Relaxed structures from a DFT study of interstitial Cu at the 30° Shockley partial in Ge (Fd-3m)

They can include metastable forms and reference structures, such as a clean host or a free molecule. Learned potentials proposed many of the starting structures, and made any amorphous part.

The defect in the dipole's cell (CuGe576), relaxed in r2SCAN:
577
Lattice="21.4749 -19.7064 0.976 20.3655 19.7064 -0.8394 0 0 16.0607" pbc="T T T"
Ge 12.512 9.428 -0.34
Ge 28.772 10.249 -0.287
Ge 17.222 6.145 -0.166
Ge 26.495 6.959 -0.192
Ge 19.524 9.417 -0.154
Ge 26.471 9.41 -0.202
Ge 14.852 10.24 -0.22
Ge 21.844 10.234 -0.151
Ge 14.878 12.711 -0.198
Ge 21.941 2.86 -0.054
Ge 17.277 3.686 -0.096
Ge 24.244 3.683 -0.08
Ge 24.188 6.138 -0.138
Ge 19.544 6.958 -0.138
Ge 21.852 12.693 -0.121
Ge 17.22 13.516 -0.129
Ge 24.168 13.513 -0.149
Ge 24.207 15.971 -0.081
Ge 17.284 15.977 -0.05
Ge 19.625 16.808 -0.027
Ge 19.747 -0.416 0.084
Ge 15.197 0.405 0.071
Ge 22.048 0.403 0.06
Ge 12.933 -0.43 0.151
Ge 12.969 -2.902 0.285
Ge 26.879 -2.865 0.27
Ge 29.328 -6.945 0.426
Ge 10.746 -6.305 0.458
Ge 31.663 -6.084 0.527
Ge 10.74 -3.897 0.456
Ge 31.663 -3.588 0.465
Ge 8.408 -7.025 0.578
Ge 6.142 -2.892 0.696
Ge 34.035 -2.82 0.868
Ge 6.21 -0.406 0.87
Ge 3.955 0.431 0.969
Ge 41.318 -0.427 1.113
Ge 39.037 0.412 1.176
Ge 4.235 2.89 1.2
Ge 34.295 -0.37 1.33
Ge 6.603 3.691 1.278
Ge 6.649 6.158 1.367
Ge 34.561 3.75 1.485
Ge 34.581 6.193 1.536
Ge 8.997 6.944 1.579
Ge 11.346 10.274 1.639
Ge 32.244 3.005 1.698
Ge 13.71 6.139 1.744
Ge 29.941 7.04 1.694
Ge 29.933 9.471 1.706
Ge 9.601 -0.653 1.79
Ge 11.434 2.812 1.752
Ge 13.753 3.672 1.83
Ge 27.658 6.159 1.812
Ge 16.039 6.959 1.825
Ge 16.028 9.423 1.801
Ge 25.312 10.227 1.815
Ge 25.312 12.678 1.84
Ge 18.455 2.863 1.937
Ge 25.408 2.87 1.935
Ge 20.767 3.68 1.942
Ge 27.701 3.704 1.867
Ge 20.71 6.138 1.88
Ge 23.023 6.955 1.869
Ge 23 9.411 1.854
Ge 18.358 10.235 1.85
Ge 18.376 12.697 1.881
Ge 20.702 13.516 1.897
Ge 30.088 -0.386 2.011
Ge 25.51 0.412 2.05
Ge 20.759 15.976 1.973
Ge 23.08 16.806 1.951
Ge 16.284 -0.419 2.132
Ge 23.223 -0.417 2.077
Ge 11.749 0.385 2.132
Ge 18.583 0.408 2.089
Ge 18.771 -16.82 2.193
Ge 21.09 -15.986 2.17
Ge 21.14 -13.527 2.248
Ge 21.064 -3.691 2.211
Ge 16.42 -2.876 2.225
Ge 23.375 -2.873 2.217
Ge 16.522 -12.694 2.305
Ge 23.465 -12.707 2.264
Ge 16.523 -10.242 2.333
Ge 23.481 -10.245 2.297
Ge 18.834 -9.423 2.293
Ge 25.81 -9.43 2.344
Ge 18.811 -6.967 2.281
Ge 25.798 -6.966 2.324
Ge 14.172 -6.166 2.346
Ge 21.123 -6.149 2.27
Ge 14.127 -3.711 2.291
Ge 28.082 -3.676 2.321
Ge 32.251 0.644 2.347
Ge 28.127 -6.142 2.405
Ge 9.582 -3.009 2.43
Ge 30.403 -2.813 2.399
Ge 30.493 -10.276 2.51
Ge 11.893 -9.46 2.458
Ge 11.88 -7.021 2.479
Ge 32.842 -6.945 2.569
Ge 7.253 -6.214 2.605
Ge 7.276 -3.776 2.649
Ge 35.192 -6.157 2.775
Ge 7.58 0.377 2.799
Ge 35.237 -3.687 2.857
Ge 37.611 -2.895 2.94
Ge 2.852 -0.427 2.972
Ge 0.575 0.417 3.034
Ge 37.91 -0.439 3.17
Ge 35.649 0.39 3.27
Ge 7.801 2.825 3.269
Ge 35.697 2.876 3.445
Ge 10.175 6.083 3.623
Ge 33.428 7.005 3.565
Ge 10.171 3.586 3.684
Ge 31.102 3.883 3.684
Ge 31.088 6.291 3.694
Ge 12.51 6.94 3.724
Ge 12.514 9.425 3.676
Ge 28.778 10.258 3.737
Ge 26.497 6.971 3.825
Ge 26.473 9.423 3.815
Ge 14.852 10.24 3.796
Ge 14.874 12.712 3.82
Ge 14.948 2.856 3.883
Ge 28.869 2.892 3.868
Ge 17.27 3.679 3.924
Ge 24.243 3.688 3.936
Ge 17.216 6.141 3.852
Ge 24.191 6.144 3.878
Ge 19.539 6.955 3.88
Ge 19.523 9.416 3.862
Ge 21.844 10.234 3.866
Ge 21.859 12.694 3.895
Ge 17.215 13.516 3.89
Ge 24.178 13.514 3.866
Ge 24.228 15.974 3.932
Ge 28.913 0.419 4.001
Ge 21.941 2.864 3.962
Ge 17.273 15.978 3.973
Ge 19.611 16.807 3.993
Ge 19.776 -0.414 4.093
Ge 26.641 -0.409 4.086
Ge 15.075 0.403 4.122
Ge 22.066 0.408 4.074
Ge 22.227 -16.816 4.171
Ge 17.632 -15.985 4.221
Ge 24.564 -15.984 4.193
Ge 17.591 -3.697 4.234
Ge 24.559 -3.693 4.248
Ge 19.892 -2.871 4.207
Ge 12.767 -0.454 4.231
Ge 17.67 -13.526 4.293
Ge 24.622 -13.523 4.275
Ge 19.985 -12.704 4.265
Ge 26.961 -12.711 4.34
Ge 19.993 -10.244 4.297
Ge 15.365 -9.426 4.35
Ge 22.313 -9.426 4.301
Ge 15.343 -6.975 4.342
Ge 22.293 -6.967 4.287
Ge 17.648 -6.152 4.289
Ge 24.614 -6.152 4.315
Ge 12.971 -2.902 4.308
Ge 26.874 -2.859 4.289
Ge 13.066 -10.269 4.431
Ge 26.987 -10.241 4.366
Ge 29.335 -6.943 4.439
Ge 29.326 -9.427 4.488
Ge 10.699 -6.171 4.483
Ge 31.673 -6.088 4.536
Ge 10.683 -3.709 4.489
Ge 31.686 -3.594 4.472
Ge 8.4 -7.007 4.601
Ge 6.188 -2.926 4.705
Ge 6.407 -0.458 4.822
Ge 34.079 -2.85 4.867
Ge 4.106 0.409 4.941
Ge 32.306 0.644 4.92
Ge 34.453 -0.415 5.242
Ge 41.256 -0.428 5.159
Ge 38.979 0.414 5.229
Ge 4.257 2.878 5.206
Ge 6.617 3.682 5.275
Ge 6.657 6.153 5.372
Ge 34.587 3.77 5.473
Ge 34.591 6.208 5.548
Ge 32.288 2.996 5.594
Ge 9.002 6.942 5.589
Ge 29.944 7.033 5.731
Ge 29.936 9.465 5.731
Ge 11.345 10.274 5.654
Ge 11.402 2.794 5.782
Ge 13.699 6.127 5.765
Ge 27.657 6.159 5.826
Ge 16.031 6.952 5.842
Ge 16.024 9.419 5.817
Ge 25.31 10.224 5.836
Ge 30.266 -0.359 5.932
Ge 25.408 2.87 5.949
Ge 13.735 3.655 5.852
Ge 27.702 3.704 5.871
Ge 20.712 6.139 5.896
Ge 23.025 6.955 5.886
Ge 22.999 9.41 5.872
Ge 18.356 10.232 5.866
Ge 18.377 12.695 5.895
Ge 25.307 12.674 5.864
Ge 20.704 13.516 5.91
Ge 18.46 2.864 5.952
Ge 20.77 3.682 5.959
Ge 20.762 15.977 5.983
Ge 23.087 16.809 5.959
Ge 16.32 -0.42 6.103
Ge 23.212 -0.417 6.105
Ge 18.609 0.409 6.081
Ge 25.498 0.413 6.081
Ge 18.76 -16.817 6.213
Ge 21.082 -15.984 6.191
Ge 21.064 -3.691 6.228
Ge 16.425 -2.877 6.233
Ge 23.374 -2.872 6.234
Ge 21.136 -13.524 6.266
Ge 16.53 -12.687 6.315
Ge 23.461 -12.7 6.282
Ge 16.526 -10.237 6.348
Ge 23.483 -10.238 6.313
Ge 18.837 -9.42 6.31
Ge 18.81 -6.965 6.3
Ge 25.808 -6.956 6.338
Ge 21.123 -6.148 6.288
Ge 14.133 -3.714 6.312
Ge 28.105 -3.655 6.331
Ge 11.576 0.358 6.255
Ge 11.895 -9.465 6.442
Ge 25.813 -9.422 6.361
Ge 11.885 -7.028 6.441
Ge 14.177 -6.169 6.354
Ge 28.14 -6.128 6.416
Ge 30.44 -2.796 6.4
Ge 30.494 -10.277 6.524
Ge 32.838 -6.946 6.588
Ge 7.246 -6.221 6.637
Ge 9.55 -2.999 6.581
Ge 7.255 -3.785 6.705
Ge 35.186 -6.163 6.796
Ge 35.231 -3.697 6.888
Ge 2.903 -0.423 6.934
Ge 7.398 0.416 6.922
Ge 37.592 -2.889 6.962
Ge 0.615 0.416 7.01
Ge 37.789 -0.421 7.211
Ge 9.533 -0.647 7.256
Ge 35.503 0.435 7.31
Ge 7.766 2.849 7.303
Ge 35.665 2.905 7.465
Ge 10.166 6.089 7.643
Ge 33.429 7.01 7.578
Ge 10.154 3.595 7.707
Ge 31.151 3.738 7.661
Ge 31.125 6.185 7.685
Ge 12.504 6.943 7.741
Ge 12.511 9.428 7.692
Ge 26.497 6.959 7.844
Ge 26.472 9.409 7.832
Ge 14.851 10.239 7.812
Ge 28.776 10.242 7.757
Ge 14.875 12.71 7.837
Ge 29.044 0.437 7.939
Ge 14.961 2.855 7.896
Ge 28.874 2.89 7.866
Ge 17.276 3.687 7.937
Ge 17.221 6.147 7.866
Ge 24.19 6.138 7.895
Ge 19.543 6.958 7.895
Ge 19.523 9.418 7.878
Ge 21.843 10.234 7.882
Ge 21.851 12.694 7.912
Ge 17.216 13.519 7.902
Ge 24.167 13.514 7.884
Ge 21.943 2.86 7.979
Ge 24.247 3.683 7.954
Ge 17.277 15.982 7.985
Ge 24.206 15.972 7.952
Ge 19.618 16.809 8.004
Ge 19.75 -0.415 8.121
Ge 26.742 -0.404 8.055
Ge 15.195 0.405 8.105
Ge 22.053 0.404 8.102
Ge 22.233 -16.817 8.18
Ge 17.617 -15.986 8.24
Ge 24.571 -15.988 8.197
Ge 19.889 -2.871 8.224
Ge 12.932 -0.43 8.184
Ge 17.663 -13.527 8.311
Ge 24.626 -13.526 8.283
Ge 19.98 -12.705 8.282
Ge 26.966 -12.72 8.35
Ge 19.995 -10.245 8.313
Ge 22.314 -9.424 8.317
Ge 22.299 -6.964 8.301
Ge 17.64 -6.15 8.306
Ge 24.621 -6.147 8.329
Ge 17.586 -3.693 8.251
Ge 24.569 -3.686 8.259
Ge 12.969 -2.902 8.317
Ge 26.89 -2.857 8.299
Ge 13.05 -10.249 8.447
Ge 26.988 -10.247 8.379
Ge 15.36 -9.431 8.366
Ge 15.334 -6.979 8.36
Ge 29.325 -9.429 8.501
Ge 29.331 -6.944 8.455
Ge 10.747 -6.306 8.49
Ge 10.74 -3.898 8.488
Ge 31.675 -3.592 8.493
Ge 8.411 -7.03 8.617
Ge 31.666 -6.087 8.554
Ge 6.142 -2.891 8.729
Ge 34.054 -2.84 8.885
Ge 6.21 -0.406 8.903
Ge 3.955 0.432 9.002
Ge 41.289 -0.424 9.144
Ge 38.997 0.411 9.212
Ge 4.234 2.89 9.232
Ge 34.302 -0.394 9.272
Ge 6.602 3.691 9.309
Ge 6.648 6.159 9.398
Ge 34.557 3.762 9.508
Ge 34.583 6.199 9.565
Ge 8.996 6.945 9.609
Ge 32.259 2.971 9.669
Ge 29.972 6.984 9.725
Ge 29.948 9.429 9.736
Ge 11.344 10.278 9.671
Ge 9.601 -0.653 9.823
Ge 11.433 2.812 9.783
Ge 13.709 6.14 9.776
Ge 27.671 6.147 9.839
Ge 16.026 9.426 9.835
Ge 25.313 10.225 9.848
Ge 13.752 3.673 9.862
Ge 27.723 3.692 9.892
Ge 20.711 6.137 9.912
Ge 16.038 6.961 9.857
Ge 23.025 6.954 9.902
Ge 23.001 9.409 9.886
Ge 18.356 10.237 9.881
Ge 18.373 12.699 9.912
Ge 25.313 12.677 9.872
Ge 20.699 13.518 9.928
Ge 30.144 -0.383 9.988
Ge 18.456 2.863 9.968
Ge 25.426 2.863 9.96
Ge 20.77 3.679 9.973
Ge 20.754 15.978 10.004
Ge 23.076 16.808 9.982
Ge 23.268 -0.415 10.102
Ge 18.584 0.407 10.123
Ge 25.575 0.407 10.071
Ge 18.756 -16.82 10.226
Ge 21.08 -15.989 10.202
Ge 21.071 -3.688 10.241
Ge 23.384 -2.871 10.246
Ge 16.285 -0.42 10.164
Ge 11.748 0.385 10.164
Ge 32.312 0.623 10.216
Ge 21.136 -13.529 10.28
Ge 16.523 -12.692 10.335
Ge 23.462 -12.708 10.294
Ge 23.481 -10.245 10.327
Ge 18.836 -9.421 10.323
Ge 18.814 -6.965 10.311
Ge 21.127 -6.146 10.3
Ge 14.128 -3.714 10.322
Ge 28.093 -3.672 10.348
Ge 16.42 -2.878 10.256
Ge 16.525 -10.241 10.363
Ge 25.81 -9.429 10.374
Ge 25.801 -6.964 10.353
Ge 14.172 -6.17 10.378
Ge 28.129 -6.139 10.434
Ge 30.413 -2.808 10.422
Ge 30.491 -10.274 10.541
Ge 11.897 -9.468 10.489
Ge 11.881 -7.027 10.51
Ge 9.582 -3.01 10.461
Ge 32.836 -6.941 10.605
Ge 7.254 -6.216 10.638
Ge 7.277 -3.777 10.681
Ge 35.186 -6.155 10.809
Ge 7.581 0.378 10.829
Ge 35.23 -3.686 10.897
Ge 37.6 -2.887 10.974
Ge 2.843 -0.426 10.999
Ge 0.562 0.417 11.06
Ge 37.846 -0.424 11.211
Ge 35.56 0.398 11.292
Ge 7.801 2.827 11.299
Ge 35.663 2.88 11.481
Ge 33.428 6.993 11.599
Ge 10.171 3.588 11.715
Ge 31.143 3.776 11.719
Ge 10.175 6.085 11.653
Ge 31.112 6.21 11.738
Ge 12.512 9.429 11.708
Ge 12.509 6.943 11.755
Ge 26.478 9.414 11.843
Ge 14.849 10.246 11.829
Ge 28.787 10.239 11.76
Ge 14.948 2.855 11.913
Ge 28.881 2.88 11.9
Ge 17.215 6.141 11.882
Ge 24.199 6.138 11.906
Ge 19.539 6.956 11.91
Ge 26.507 6.961 11.853
Ge 19.523 9.417 11.891
Ge 21.843 10.234 11.896
Ge 14.868 12.72 11.856
Ge 21.858 12.695 11.923
Ge 17.211 13.519 11.92
Ge 24.177 13.514 11.895
Ge 29.012 0.42 12.018
Ge 21.951 2.861 11.99
Ge 17.27 3.68 11.953
Ge 24.256 3.681 11.962
Ge 17.267 15.98 12.003
Ge 24.227 15.975 11.96
Ge 19.605 16.809 12.023
Ge 19.791 -0.415 12.119
Ge 26.717 -0.407 12.123
Ge 22.089 0.405 12.095
Ge 22.221 -16.817 12.2
Ge 24.559 -15.985 12.223
Ge 19.896 -2.872 12.236
Ge 15.073 0.402 12.152
Ge 17.609 -15.992 12.255
Ge 17.662 -13.532 12.327
Ge 24.62 -13.524 12.305
Ge 19.979 -12.707 12.296
Ge 19.992 -10.246 12.328
Ge 22.312 -9.427 12.331
Ge 22.295 -6.966 12.317
Ge 17.649 -6.154 12.319
Ge 24.617 -6.151 12.345
Ge 17.593 -3.698 12.263
Ge 24.567 -3.69 12.277
Ge 12.971 -2.904 12.338
Ge 26.885 -2.861 12.319
Ge 12.766 -0.455 12.261
Ge 26.959 -12.712 12.37
Ge 26.985 -10.242 12.396
Ge 15.364 -9.432 12.382
Ge 15.344 -6.979 12.373
Ge 13.065 -10.279 12.464
Ge 29.323 -9.427 12.519
Ge 29.33 -6.943 12.471
Ge 10.7 -6.176 12.513
Ge 10.683 -3.712 12.519
Ge 31.675 -3.582 12.512
Cu 32.316 0.674 12.527
Ge 8.405 -7.021 12.627
Ge 31.662 -6.078 12.57
Ge 6.186 -2.923 12.733
Ge 6.404 -0.456 12.849
Ge 34.06 -2.836 12.901
Ge 4.104 0.41 12.966
Ge 41.244 -0.426 13.185
Ge 4.256 2.879 13.234
Ge 34.323 -0.395 13.289
Ge 38.961 0.412 13.255
Ge 6.616 3.683 13.304
Ge 6.657 6.153 13.402
Ge 34.56 3.755 13.525
Ge 34.583 6.195 13.586
Ge 9.002 6.944 13.619
Ge 32.28 2.913 13.717
Ge 11.344 10.28 13.685
Ge 11.402 2.795 13.811
Ge 13.699 6.127 13.795
Ge 29.956 7.008 13.758
Ge 16.024 9.42 13.846
Ge 29.941 9.446 13.757
Ge 13.735 3.655 13.881
Ge 27.71 3.694 13.906
Ge 20.714 6.138 13.923
Ge 27.663 6.149 13.858
Ge 16.031 6.952 13.872
Ge 23.027 6.953 13.911
Ge 23 9.408 13.898
Ge 18.355 10.232 13.895
Ge 25.312 10.222 13.861
Ge 18.377 12.695 13.923
Ge 25.307 12.673 13.891
Ge 20.704 13.517 13.938
Ge 18.462 2.863 13.979
Ge 25.415 2.865 13.981
Ge 20.773 3.68 13.984
Ge 20.763 15.977 14.01
Ge 23.087 16.81 13.987
Ge 16.323 -0.421 14.129
Ge 23.23 -0.418 14.131
Ge 30.246 -0.343 14.061
Ge 18.613 0.408 14.103
Ge 25.525 0.407 14.105
Ge 18.749 -16.82 14.244
Ge 21.073 -15.986 14.22
Ge 21.132 -13.527 14.296
Ge 23.457 -12.703 14.312
Ge 23.48 -10.242 14.343
Ge 18.835 -9.423 14.341
Ge 18.81 -6.967 14.33
Ge 21.123 -6.149 14.318
Ge 14.134 -3.716 14.342
Ge 21.066 -3.691 14.258
Ge 16.425 -2.879 14.262
Ge 23.377 -2.873 14.262
Ge 11.575 0.359 14.285
Ge 16.523 -12.694 14.351
Ge 16.524 -10.242 14.38
Ge 25.809 -9.427 14.392
Ge 25.802 -6.962 14.37
Ge 14.177 -6.171 14.384
Ge 28.131 -6.135 14.45
Ge 28.099 -3.667 14.364
Ge 30.418 -2.79 14.444
Ge 11.896 -9.471 14.473
Ge 11.885 -7.032 14.471
Ge 30.493 -10.275 14.554
Ge 32.834 -6.938 14.618
Ge 9.549 -2.999 14.609
Ge 7.247 -6.222 14.659
Ge 7.254 -3.785 14.73
Ge 35.181 -6.145 14.833
Ge 35.22 -3.671 14.922
Ge 32.423 0.617 14.863
Ge 37.594 -2.888 14.996
Ge 2.905 -0.422 14.959
Ge 0.618 0.417 15.032
Ge 7.397 0.417 14.95
Ge 9.531 -0.647 15.283
Ge 37.811 -0.426 15.259
Ge 7.766 2.85 15.332
Ge 35.513 0.409 15.356
Ge 35.663 2.888 15.502
Ge 33.423 7.009 15.615
Ge 10.154 3.594 15.736
Ge 31.125 3.77 15.731
Ge 10.166 6.089 15.672
Ge 31.11 6.212 15.753
Ge 12.504 6.943 15.77
Ge 14.962 2.854 15.924
Ge 28.859 2.886 15.92
Ge 28.97 0.426 16.015
Ge 26.689 -0.413 16.13
Ge 22.234 -16.817 16.206
Ge 24.572 -15.988 16.226
Ge 17.613 -15.991 16.276
Ge 17.662 -13.531 16.343
Ge 24.626 -13.526 16.312
Ge 19.979 -12.708 16.313
Ge 19.993 -10.247 16.344
Ge 22.312 -9.428 16.348
Ge 22.295 -6.968 16.332
Ge 17.639 -6.15 16.336
Ge 17.586 -3.693 16.28
Ge 24.561 -3.693 16.292
Ge 19.889 -2.872 16.253
Ge 26.966 -12.72 16.38
Ge 26.987 -10.248 16.409
Ge 15.359 -9.43 16.398
Ge 15.333 -6.979 16.391
Ge 24.616 -6.152 16.36
Ge 13.049 -10.25 16.481
Ge 29.324 -9.429 16.533
